Relaxed structures: amorphous SiO2/HfO2 with an oxide layer of 75% Ge and 25% Eu

Each slab has the added oxide between SiO2 below and HfO2 above. Learned potentials melted, quenched and relaxed it. DFT then relaxed only its middle, for up to 12 steps.

A slab (Eu2Ge6Hf24O111Si24), relaxed in r2SCAN:
167
Lattice="10.5 0 0 0 10.5 0 0 0 29" pbc="T T F"
O 3.533 9.895 5.149
O 1.272 0.677 5.238
O 3.287 2.171 5.205
O 3.229 7.18 5.499
O 9.991 2.781 5.592
O 2.45 4.68 5.716
Si 2.821 0.724 5.752
O 9.232 0.253 5.941
O 5.011 3.895 5.893
Si 0.002 1.269 5.999
O 7.404 2.807 6.049
Si 3.462 3.5 6.112
Si 3.416 8.642 6.18
Si 2.376 6.126 6.41
Si 8.826 3.444 6.52
O 8.62 5.064 6.619
O 0.836 6.633 6.572
Si 6.089 3.212 6.896
O 1.993 8.897 6.976
O 4.726 8.61 7.113
O 7.237 9.408 7.067
Si 8.752 9.887 7.241
O 6.768 6.92 7.313
O 3.221 0.674 7.359
O 9.786 8.64 7.413
Si 0.744 7.982 7.502
O 0.48 1.343 7.559
O 5.498 1.942 7.718
O 3.233 3.182 7.711
Si 7.53 5.58 7.735
Si 6.188 8.374 7.731
O 6.457 4.384 7.948
O 3.021 6.167 7.925
O 9.069 2.975 8.062
Si 3.953 1.817 8.26
O 8.807 0.345 8.56
Si 9.789 1.639 8.619
O 1.059 7.537 9.022
O 8.234 5.821 9.201
Si 2.493 6.81 9.315
O 6.061 8.525 9.349
O 3.547 7.929 9.716
O 3.864 1.504 9.804
O 10.345 1.876 10.116
O 2.267 5.771 10.526
Si 4.873 8.411 10.452
Si 8.799 6.2 10.661
O 9.024 7.806 10.75
O 6.244 1.146 10.981
O 10.197 5.42 11.01
Si 4.632 0.904 11.091
O 4.497 9.805 11.159
O 10.268 10.029 11.234
Si 10.13 1.109 11.524
Si 1.09 6.005 11.624
O 5.221 7.335 11.617
O 6.732 3.554 11.732
O 0.861 7.613 11.847
Si 10.014 8.541 11.803
Si 7.09 1.999 12.042
O 7.846 5.95 11.957
O 8.651 1.564 12.067
O 4.032 1.642 12.374
O 0.756 1.447 12.649
Ge 7.102 4.762 12.959
O 1.603 5.332 13.008
Si 5.373 7.325 13.218
O 9.368 8.679 13.281
O 2.258 9.814 13.427
O 6.52 1.741 13.579
O 6.38 8.502 13.647
O 5.852 5.814 13.735
Si 1.391 0.628 13.909
O 3.963 7.421 14.061
O 7.882 3.827 14.196
Hf 4.364 1.752 14.293
Si 1.243 5.775 14.549
O 1.173 7.404 14.534
Ge 2.565 8.46 14.521
O 7.901 0.064 14.814
O 2.361 1.571 14.833
O 10.29 5.153 14.812
Ge 9.391 9.469 14.841
O 0.206 0.114 14.884
O 4.939 0.022 14.982
Ge 7.707 2.106 14.971
O 4.659 3.465 15.081
Ge 6.352 9.551 15.067
O 9.338 2.475 15.648
O 2.326 5.344 15.699
Ge 9.447 4.229 16.034
Eu 4.649 5.365 15.958
O 2.788 8.933 16.128
O 9.096 8.535 16.203
O 6.756 1.931 16.412
O 8.004 5.174 16.403
O 6.391 8.558 16.462
Eu 1.912 1.738 17.276
O 0.27 4.097 17.307
O 3.651 6.689 17.694
O 0.918 10.327 17.734
O 3.16 3.693 17.816
O 8.842 0.121 17.903
O 3.492 0.248 17.911
Hf 1.925 5.384 17.877
O 1.137 7.213 17.895
Hf 7.862 8.759 17.887
Hf 2.288 8.943 18.035
O 8.957 7 18.115
Hf 7.496 1.586 18.273
O 8.355 3.481 18.261
Hf 7.613 5.483 18.319
O 5.625 4.927 18.39
O 6.473 10.223 18.675
O 6.555 7.283 18.805
O 0.657 1.972 19.147
O 5.802 2.104 19.21
Hf 4.718 6.91 19.348
Hf 10.222 0.075 19.413
Hf 4.726 0.274 19.418
Hf 4.407 3.545 19.406
Hf 9.991 3.562 19.453
O 0.757 5.246 19.538
Hf 10.323 7.194 19.526
O 3.812 8.761 19.663
O 0.963 8.896 19.767
O 8.88 8.862 19.868
O 8.764 1.723 19.986
O 3.43 1.856 19.984
O 3.505 5.341 19.954
O 8.708 5.294 20.009
O 4.701 0.075 21.562
O 9.953 0.065 21.576
O 4.702 3.572 21.562
O 9.954 3.567 21.578
O 4.703 7.073 21.558
O 9.954 7.069 21.579
O 2.174 0.069 21.757
O 7.426 0.078 21.769
O 2.176 3.572 21.76
O 7.428 3.575 21.767
O 2.174 7.072 21.756
O 7.43 7.077 21.767
Hf 3.293 1.821 22.043
Hf 3.292 5.324 22.043
Hf 3.292 8.821 22.041
Hf 8.544 1.825 22.063
Hf 8.545 5.324 22.063
Hf 8.544 8.827 22.061
Hf 5.955 7.076 23.147
Hf 0.712 0.067 23.156
Hf 5.953 0.077 23.151
Hf 0.714 3.568 23.158
Hf 5.955 3.576 23.15
Hf 0.712 7.069 23.157
O 4.663 1.828 23.519
O 9.922 1.818 23.531
O 4.662 5.329 23.517
O 9.917 5.317 23.536
O 4.662 8.826 23.515
O 9.917 8.825 23.535
O 1.864 1.818 23.575
O 7.105 1.828 23.585
O 1.86 5.323 23.575
O 7.102 5.326 23.58
O 1.861 8.816 23.575
O 7.102 8.828 23.581

A slab (Eu2Ge6Hf24O111Si24), relaxed in r2SCAN:
167
Lattice="10.5 0 0 0 10.5 0 0 0 29" pbc="T T F"
O 6.418 1.572 5.29
O 6.151 4.342 5.316
O 4.098 6.416 5.291
O 1.29 6.825 5.335
O 9.166 7.465 5.436
O 8.534 3.008 5.463
O 7.341 9.453 5.597
O 0.769 2.7 5.862
Si 6.956 3.012 5.859
O 10.021 4.987 5.925
Si 5.498 5.743 5.923
O 6.619 6.899 5.867
O 4.811 10.078 5.855
Si 6.309 0.128 6.049
Si 2.75 7.057 6.03
Si 10.364 6.546 6.066
Si 7.791 7.989 6.15
O 2.642 0.963 6.32
Si 9.867 3.431 6.271
O 2.774 8.665 6.261
Si 3.431 10.082 6.684
Si 2.055 2.389 6.818
O 3.116 3.634 6.839
O 5.06 5.32 7.43
O 2.64 6.227 7.424
O 6.863 2.955 7.493
O 6.517 0.387 7.634
O 10.346 6.828 7.677
O 9.66 3.035 7.845
Si 3.524 4.917 7.783
O 8.091 8.083 7.758
O 3.594 10.123 8.29
O 1.585 2.335 8.376
Si 6.589 1.735 8.52
Si 9.029 7.041 8.597
O 8.13 5.674 8.771
Si 0.178 2.77 9.075
O 5.216 2.316 9.294
O 3.561 4.463 9.327
Si 3.9 9.64 9.796
O 7.387 1.132 9.889
O 10.053 1.568 9.938
O 9.546 7.705 9.926
O 0.352 4.05 10.025
O 5.482 9.88 10.023
Si 4.337 3.349 10.216
Si 7.856 5.245 10.315
O 3.679 8.157 10.412
O 7.583 3.671 10.501
O 2.86 0.034 10.639
O 6.593 6.147 10.816
Si 6.8 10.358 10.774
O 10.49 9.787 10.98
O 3.229 2.548 11.058
O 7.852 9.197 11.131
O 9.154 5.604 11.22
Si 9.394 8.614 11.22
Si 10.261 0.825 11.359
O 5.154 4.069 11.427
Si 10.366 4.568 11.513
Si 2.641 1.21 11.675
O 1.079 1.548 12.005
Si 5.634 5.535 11.973
Si 3.743 7.909 12.044
Hf 7.767 2.512 12.106
O 6.332 0.639 12.176
O 8.956 0.901 12.316
O 9.563 3.36 12.328
O 4.348 6.433 12.281
O 1.101 4.884 12.453
O 9.826 7.89 12.603
O 2.248 7.985 12.609
O 4.8 8.951 12.742
O 3.239 0.804 13.08
O 6.61 5.341 13.264
Ge 0.818 8.392 13.49
Ge 5.705 10.184 13.61
O 6.765 2.773 13.787
O 0.475 10.045 13.767
Eu 0.909 3.265 13.95
O 7.087 9.675 14.521
Ge 6.293 4.237 14.611
Si 3.199 0.447 14.681
O 9.631 5.035 14.677
Eu 9.2 0.074 14.901
O 4.836 0.52 14.871
O 9.508 2.241 14.889
O 0.717 7.507 15.045
O 4.651 4.684 15.082
O 2.696 9.498 15.116
O 2.333 1.639 15.334
Ge 9.774 6.556 15.539
O 5.889 7.191 15.631
O 8.642 7.824 15.689
Ge 4.502 6.234 15.991
O 2.969 6.96 16.106
O 0.887 3.506 16.167
O 7.201 4.158 16.168
Hf 9.367 3.651 16.259
Hf 6.921 8.71 16.449
Hf 2.005 8.625 16.813
O 0.328 10.337 16.864
O 8.269 10.257 16.955
Hf 1.279 1.678 17.11
O 9.779 5.605 17.119
O 5.378 9.348 17.472
O 9.856 2.373 17.747
O 4.851 2.72 17.684
O 4.81 5.637 17.658
O 0.336 7.941 17.803
O 2.746 10.341 17.797
Hf 6.228 4.048 18.052
Hf 9.512 9.539 18.302
O 7.782 8.311 18.358
O 2.985 7.928 18.591
O 2.009 2.374 18.745
O 7.531 2.826 18.852
O 7.353 5.586 18.874
Hf 0.057 6.058 18.883
Hf 4.192 9.525 18.933
O 1.9 5.531 18.977
Hf 3.822 2.474 19.304
Hf 3.7 6.18 19.258
Ge 9.152 2.507 19.43
O 9.705 0.761 19.716
O 4.683 0.769 19.843
O 9.93 4.166 19.79
O 4.737 4.295 19.808
O 5.25 7.66 19.85
Hf 7.436 7.117 19.876
O 9.624 7.593 19.884
O 3.452 2.515 21.449
O 3.452 6.017 21.449
O 3.453 9.515 21.448
O 8.702 2.515 21.452
O 8.702 6.016 21.451
O 8.702 9.513 21.451
O 5.981 2.514 21.647
O 0.73 6.012 21.649
O 5.981 6.013 21.646
O 0.731 9.512 21.648
O 5.98 9.514 21.645
O 0.73 2.512 21.651
Hf 4.87 0.765 21.933
Hf 10.119 0.76 21.936
Hf 4.869 4.265 21.932
Hf 10.118 4.261 21.937
Hf 4.868 7.764 21.931
Hf 10.118 7.761 21.936
Hf 2.205 2.511 23.036
Hf 7.455 2.513 23.036
Hf 2.206 6.011 23.036
Hf 7.455 6.013 23.036
Hf 2.207 9.51 23.035
Hf 7.454 9.513 23.035
O 3.503 0.763 23.405
O 8.751 0.762 23.409
O 3.501 4.263 23.404
O 8.751 4.265 23.41
O 3.502 7.764 23.407
O 8.751 7.764 23.411
O 1.061 0.76 23.461
O 6.31 0.764 23.458
O 1.06 4.262 23.464
O 6.31 4.265 23.46
O 1.062 7.761 23.461
O 6.31 7.764 23.458

A slab (Eu2Ge6Hf24O111Si24), relaxed in r2SCAN:
167
Lattice="10.5 0 0 0 10.5 0 0 0 29" pbc="T T F"
O 5.259 4.156 5.232
O 2.559 4.74 5.162
O 4.433 6.752 5.176
O 10.474 4.151 5.499
Si 4.066 5.213 5.61
O 2.59 8.597 5.609
O 5.955 1.586 5.717
O 5.133 9.379 5.672
O 7.864 3.404 5.91
O 10.284 9.016 5.887
Si 4.122 8.143 6.015
Si 6.244 3.152 6.096
Si 1.242 4.993 6.114
O 0.971 6.608 6.145
O 7.634 10.082 6.173
Si 6.064 0.06 6.33
Si 1.165 8.214 6.316
Si 9.262 3.897 6.574
Si 8.955 9.348 6.813
O 3.843 5.244 7.209
O 9.126 5.378 7.216
O 8.441 7.936 7.386
O 5.896 3.523 7.642
O 4.256 7.725 7.613
O 1.379 4.453 7.666
O 5.434 0.229 7.83
O 9.848 2.943 7.789
O 1.408 8.662 7.85
O 6.817 6.023 7.99
O 9.446 10.3 8.027
Si 8.358 6.497 8.066
Si 3.867 6.323 8.403
Si 6.134 4.733 8.704
Si 0.545 3.571 8.763
Si 4.592 0.085 9.22
O 1.713 2.531 9.23
O 3.265 9.666 9.19
O 2.657 6.887 9.303
Si 2.183 8.466 9.262
O 4.838 5.475 9.398
O 8.824 6.607 9.605
Si 9.266 10.377 9.584
O 4.142 1.593 9.671
O 7.886 0.581 10.046
O 7.071 4.275 9.95
O 0.015 0.704 10.13
O 10.412 4.134 10.123
O 9.294 8.884 10.121
Si 2.806 2.172 10.359
O 5.441 9.896 10.414
O 1.429 8.567 10.701
Si 8.631 7.615 10.951
Ge 6.915 10.257 11.237
O 3.059 3.504 11.267
O 2.217 1.069 11.416
Si 7.345 4.82 11.463
Si 0.618 0.884 11.606
Si 10.205 3.78 11.705
O 7.66 6.405 11.689
O 7.563 8.742 11.833
O 8.668 4.072 12.04
O 9.845 7.549 12.147
Si 0.662 8.536 12.122
O 10.486 2.252 12.175
O 5.975 4.551 12.299
O 6.807 0.935 12.492
O 0.893 4.626 12.461
O 0.254 10.083 12.501
Si 2.462 4.21 12.585
O 3.321 5.52 12.996
Ge 5.054 5.635 13.369
O 1.607 8.044 13.351
O 5.658 7.203 13.614
O 4.753 1.802 13.838
O 2.57 3.24 13.922
Si 6.28 1.293 13.957
Eu 7.798 7.36 13.968
O 7.803 5.32 14.528
O 7.147 2.473 14.618
O 2.65 0.633 14.733
Si 3.424 2.055 14.679
O 6.357 10.41 14.809
O 5.093 4.635 14.866
Ge 1.592 7.751 15.053
Ge 6.794 4.112 15.192
O 3.04 6.993 15.629
O 0.151 7.022 15.775
Eu 2.694 4.811 15.95
Ge 1.653 0.317 16.122
O 0.19 1.172 16.1
O 7.157 8.066 16.095
Ge 5.939 9.353 16.112
O 3.571 2.616 16.199
O 1.427 9.097 16.226
O 0.748 3.913 16.408
O 4.272 9.083 16.451
O 6.92 3.932 16.902
Hf 0.223 2.558 17.596
O 2.268 0.899 17.749
O 6.514 9.866 17.71
O 4.025 4.659 17.828
O 1.987 6.283 17.837
Hf 0.193 7.412 17.795
O 8.843 1.294 17.911
O 8.854 6.473 17.917
Hf 3.587 7.791 17.851
O 5.46 7.02 18.096
O 5.517 1.759 18.217
Hf 3.692 2.638 18.344
Hf 7.399 2.641 18.288
Hf 7.384 7.942 18.268
O 9.356 8.9 18.336
O 9.317 3.635 18.593
O 1.728 3.287 18.821
O 1.629 8.614 18.753
O 4.018 9.318 19.17
Hf 8.92 0.021 19.439
Hf 5.347 5.338 19.412
Hf 5.607 0.059 19.452
Hf 2.229 5.122 19.51
Hf 8.812 5.277 19.515
Hf 2.159 10.342 19.521
O 7.002 4.126 19.584
O 0.306 0.802 19.833
O 0.245 6.164 19.788
O 3.684 6.568 19.921
O 7.229 6.589 19.935
O 7.232 9.258 19.854
O 3.715 1.214 19.957
O 7.315 1.32 19.989
O 3.93 3.917 20.023
O 2.013 0.097 21.593
O 5.511 0.098 21.593
O 9.014 0.097 21.593
O 2.011 5.348 21.591
O 5.513 5.348 21.592
O 9.014 5.348 21.59
O 2.013 2.623 21.785
O 5.513 2.623 21.787
O 9.01 2.623 21.785
O 2.011 7.875 21.783
O 5.512 7.874 21.786
O 9.012 7.874 21.785
Hf 0.261 1.508 22.075
Hf 3.762 1.508 22.076
Hf 7.261 1.509 22.076
Hf 0.261 6.758 22.073
Hf 3.761 6.759 22.074
Hf 7.261 6.759 22.074
Hf 2.013 4.094 23.174
Hf 5.513 4.095 23.175
Hf 9.012 4.095 23.174
Hf 2.012 9.344 23.175
Hf 5.513 9.345 23.176
Hf 9.013 9.344 23.176
O 0.261 5.389 23.548
O 3.761 5.389 23.548
O 7.264 5.388 23.547
O 0.263 0.139 23.55
O 3.762 0.138 23.551
O 7.262 0.137 23.55
O 0.261 2.947 23.598
O 3.762 2.947 23.601
O 7.261 2.946 23.603
O 0.262 8.196 23.599
O 3.761 8.197 23.6
O 7.263 8.196 23.602

A slab (Eu2Ge6Hf24O111Si24), relaxed in r2SCAN:
167
Lattice="10.5 0 0 0 10.5 0 0 0 29" pbc="T T F"
O 8.712 0.802 5.125
O 0.924 1.578 5.24
O 3.571 0.845 5.292
O 3.072 6.178 5.281
O 9.361 3.34 5.367
O 2.744 3.464 5.381
O 6.132 10.405 5.523
O 8.337 8.736 5.566
Si 9.87 1.815 5.705
O 0.664 5.128 5.688
Si 2.43 1.911 5.809
O 8.807 6.131 5.776
O 4.128 8.732 5.751
Si 2.249 4.91 5.929
Si 7.721 10.218 5.868
Si 4.583 10.281 6.05
Si 9.651 4.77 6.111
Si 3.612 7.319 6.337
Si 8.448 7.494 6.607
O 4.711 6.505 7.215
O 9.931 1.533 7.308
O 7.008 7.413 7.301
O 2.352 7.602 7.347
O 2.51 1.845 7.436
O 7.852 10.403 7.481
O 2.392 4.998 7.554
O 4.439 0.126 7.653
O 9.295 4.494 7.683
O 9.434 7.773 7.885
O 7.606 2.42 7.977
O 6.715 4.896 8.065
Si 6.062 6.389 8.076
Si 8.604 1.15 8.162
Si 7.96 3.932 8.436
Si 2.115 6.365 8.386
Si 3.667 1.329 8.455
O 4.771 2.489 8.831
O 0.715 6.461 9.287
Si 10.106 8.069 9.302
O 3.131 6.488 9.62
O 5.748 6.966 9.557
O 0.389 9.345 9.603
O 8.927 0.884 9.718
O 3.042 0.667 9.784
O 8.206 4.032 9.992
Si 4.628 3.159 10.329
O 4.916 4.724 10.301
Si 4.526 6.281 10.373
O 9.459 7.256 10.606
O 3.075 2.968 10.827
O 0.773 1.451 10.887
Si 0.19 6.248 10.94
Si 2.366 1.499 11
Si 9.724 1.048 11.122
O 5.757 2.503 11.328
Si 8.868 3.919 11.437
O 10.234 4.786 11.384
O 9.126 2.397 11.819
O 4.375 6.845 11.87
O 1.329 6.672 12.008
O 9.376 10.433 12.249
O 2.836 0.997 12.449
O 7.754 4.436 12.494
Ge 6.36 3.382 12.722
O 2.394 8.968 12.795
O 5.071 4.453 13.127
Si 1.345 7.805 13.172
O 10.309 8.27 13.312
Ge 4.92 6.139 13.359
Si 2.366 10.429 13.55
Si 9.92 9.833 13.667
O 6.284 7.143 13.829
O 0.812 0.136 14.001
O 6.581 2.397 14.14
O 3.748 6.071 14.639
O 3.345 0.014 14.796
O 1.692 7.475 14.753
O 9.038 9.637 14.996
Ge 6.139 8.196 15.206
O 6.198 9.918 15.254
O 9.605 5.237 15.645
Si 3.095 7.196 15.575
Ge 6.056 2.946 15.739
O 4.503 3.725 15.725
O 4.369 8.269 15.723
O 8.992 2.118 15.843
Ge 8.988 3.768 16.289
O 7.161 4.178 16.381
Eu 9.527 7.288 16.352
O 7.252 7.637 16.399
Hf 4.44 10.4 16.412
O 1.855 4.261 16.518
Eu 7.951 0.32 16.599
O 5.802 1.429 16.564
Ge 3.221 3.239 16.769
O 2.978 1.505 16.921
O 2.623 7.071 17.077
O 8.785 9.162 17.921
O 9.089 3.779 18.073
O 5.895 9.633 18.074
O 3.297 9.756 18.059
O 8.398 6.378 18.248
O 0.424 6.507 18.242
O 5.857 6.337 18.419
O 0.805 9.726 18.404
O 3.495 3.618 18.531
Hf 1.57 4.758 18.462
O 0.923 2.713 18.555
O 6.289 2.933 18.563
Hf 7.153 8.025 18.573
Hf 1.893 0.931 18.657
Hf 7.154 4.678 18.671
Hf 1.997 8.021 18.764
O 8.845 1.059 19.272
O 2.781 6.013 19.401
O 3.462 1.121 19.819
Hf 9.764 2.776 19.778
Hf 9.726 9.8 19.754
Hf 4.701 9.9 19.779
Hf 4.872 2.702 19.851
Hf 9.64 6.351 19.918
Hf 4.594 6.479 19.957
O 8.53 8.106 20.148
O 3.46 8.268 20.081
O 0.525 4.639 20.248
O 8.427 4.607 20.233
O 5.617 4.638 20.338
O 0.61 8.019 20.328
O 5.908 8.144 20.299
O 0.634 0.978 20.357
O 5.877 0.992 20.383
O 4.68 2.823 21.971
O 9.934 2.841 21.97
O 4.685 6.312 21.977
O 9.937 6.341 21.969
O 4.679 9.836 21.98
O 9.931 9.83 21.978
O 1.957 2.834 22.172
O 7.209 2.832 22.158
O 1.964 6.335 22.169
O 7.21 6.329 22.16
O 1.958 9.832 22.185
O 7.204 9.833 22.174
Hf 0.845 1.084 22.463
Hf 6.088 1.084 22.46
Hf 0.844 4.587 22.456
Hf 6.089 4.579 22.454
Hf 0.844 8.082 22.467
Hf 6.096 8.078 22.458
Hf 3.428 2.83 23.559
Hf 8.673 2.837 23.551
Hf 3.428 6.326 23.561
Hf 8.678 6.332 23.551
Hf 3.429 9.83 23.568
Hf 8.676 9.834 23.559
O 4.719 1.083 23.936
O 9.964 1.091 23.925
O 4.718 4.57 23.931
O 9.965 4.591 23.921
O 4.72 8.074 23.925
O 9.968 8.083 23.934
O 2.278 1.085 23.993
O 7.526 1.089 23.983
O 2.275 4.585 23.988
O 7.523 4.583 23.98
O 2.28 8.077 23.998
O 7.529 8.08 23.982

A slab (Eu2Ge6Hf24O111Si24), relaxed in r2SCAN:
167
Lattice="10.5 0 0 0 10.5 0 0 0 29" pbc="T T F"
O 4.519 5.859 5.092
O 6.736 7.377 5.231
O 4.384 8.617 5.194
O 4.951 3.143 5.427
O 5.227 0.574 5.629
O 8.844 5.83 5.57
Si 5.155 7.275 5.615
O 8.979 3.137 5.768
O 2.621 10.382 5.881
O 0.638 4.596 6.026
Si 4.517 4.554 6.083
Si 4.161 9.939 6.101
Si 8.043 7.101 6.166
O 9.036 8.365 6.228
O 8.569 0.456 6.275
O 1.422 2.11 6.336
Si 9.541 4.578 6.285
Si 5.426 1.963 6.444
Si 8.461 1.982 6.79
O 3.075 4.313 6.777
Si 1.598 0.597 6.917
Si 1.624 3.633 6.89
O 6.899 2.22 7.009
Si 9.264 9.726 7.065
O 0.322 10.137 7.109
O 5.689 4.797 7.19
O 5.017 7.252 7.242
O 7.51 6.721 7.664
O 4.37 9.854 7.74
O 4.508 1.939 7.798
O 9.303 4.631 7.919
Si 6.006 6.187 7.963
O 9.339 2.092 8.172
O 2.257 0.732 8.395
O 1.1 3.578 8.443
O 8.564 9.489 8.532
Si 3.866 0.668 8.581
Si 10.008 3.449 8.804
O 5.627 6.277 9.566
O 4.215 0.533 10.099
Si 9.208 9.336 10.079
O 9.752 3.473 10.352
O 10.05 7.928 10.411
O 10.105 0.136 10.632
O 7.875 9.355 10.991
O 1.936 3.41 11.128
O 3.811 5.126 11.072
Si 4.967 6.263 11.069
O 8.38 6.269 11.443
Si 4.753 0.993 11.527
O 6.357 0.998 11.487
Si 0.393 3.702 11.469
Si 9.912 6.731 11.556
O 0.317 5.336 11.668
O 4.34 7.706 11.66
O 4.287 2.501 11.807
Si 3.326 3.799 11.856
Si 7.397 10.433 12.104
Si 10.159 0.798 12.161
O 5.997 5.69 12.169
O 0.077 2.384 12.43
O 4.162 10.34 12.522
O 8.652 0.725 12.714
Si 7.501 5.829 12.747
Si 4.054 8.762 12.9
O 10.253 7.415 12.998
O 0.594 10.308 13.034
O 6.602 9.636 13.211
O 3.11 4.072 13.442
O 8.161 4.565 13.455
O 2.574 8.721 13.645
O 7.505 7.062 13.802
O 4.92 8.205 14.201
Si 1.346 9.632 14.291
Ge 6.77 8.48 14.513
Ge 0.09 6.927 14.638
O 1.212 5.601 14.85
Hf 2.372 3.945 15.209
O 1.65 0.369 15.284
Eu 9.023 3.829 15.298
O 0.617 8.492 15.252
O 8.119 1.97 15.391
O 8.015 9.244 15.508
O 0.686 2.886 15.635
O 9.281 6.262 15.63
O 5.835 0.424 15.849
O 3.343 2.172 16.04
Eu 4.003 7.37 16.106
O 6.287 7.444 16.086
Ge 4.241 0.678 16.397
Hf 7.769 0.494 16.505
Ge 7.784 6.621 16.534
O 3.48 9.521 16.524
Ge 1.012 1.38 16.629
O 3.3 5.03 16.635
O 7.135 4.961 16.647
O 9.936 0.58 16.968
O 8.585 7.327 17.932
O 8.989 3.972 18.007
O 1.519 0.15 18.149
O 7.343 1.865 18.131
O 1.525 2.571 18.086
O 4.377 0.628 18.183
O 4.477 7.843 18.231
O 4.916 3.32 18.429
Hf 6.877 3.847 18.37
O 1.408 8.139 18.366
Hf 3.035 4.073 18.452
Hf 10.189 9.564 18.475
O 8.242 9.986 18.5
O 1.176 5.121 18.606
Hf 3.146 9.443 18.657
Ge 10.204 4.308 19.154
O 6.643 5.675 19.404
O 3.328 5.66 19.642
Hf 1.372 6.82 19.83
O 10.151 0.426 19.939
Hf 7.988 1.031 19.873
Hf 1.432 1.469 19.884
Hf 4.867 1.646 19.872
Hf 4.96 6.883 19.873
Hf 8.244 7.036 19.857
O 9.853 5.731 20.142
O 3.093 0.331 20.215
O 10.035 8.22 20.199
O 6.274 0.319 20.282
O 3.023 2.928 20.256
O 6.699 2.924 20.315
O 10.352 2.993 20.299
O 3.085 8.118 20.339
O 6.58 8.066 20.359
O 1.337 1.774 21.975
O 4.83 1.771 21.977
O 8.324 1.771 21.977
O 1.334 7.03 21.951
O 4.827 7.025 21.955
O 8.326 7.026 21.951
O 1.336 9.557 22.149
O 8.334 9.555 22.149
O 1.334 4.3 22.16
O 4.83 4.298 22.171
O 8.33 4.297 22.166
O 4.839 9.555 22.152
Hf 3.086 8.438 22.43
Hf 6.584 8.437 22.433
Hf 10.085 8.44 22.429
Hf 3.081 3.182 22.463
Hf 6.579 3.184 22.464
Hf 10.082 3.185 22.458
Hf 1.333 5.778 23.539
Hf 4.83 5.778 23.547
Hf 8.331 5.778 23.541
Hf 1.337 0.516 23.553
Hf 4.837 0.516 23.556
Hf 8.335 0.515 23.555
O 3.083 1.81 23.937
O 6.579 1.812 23.938
O 10.084 1.811 23.928
O 3.079 7.07 23.908
O 6.579 7.07 23.909
O 10.081 7.07 23.901
O 3.078 4.628 23.983
O 6.582 4.63 23.981
O 10.084 4.63 23.976
O 3.087 9.866 23.967
O 6.588 9.867 23.972
O 10.086 9.868 23.967
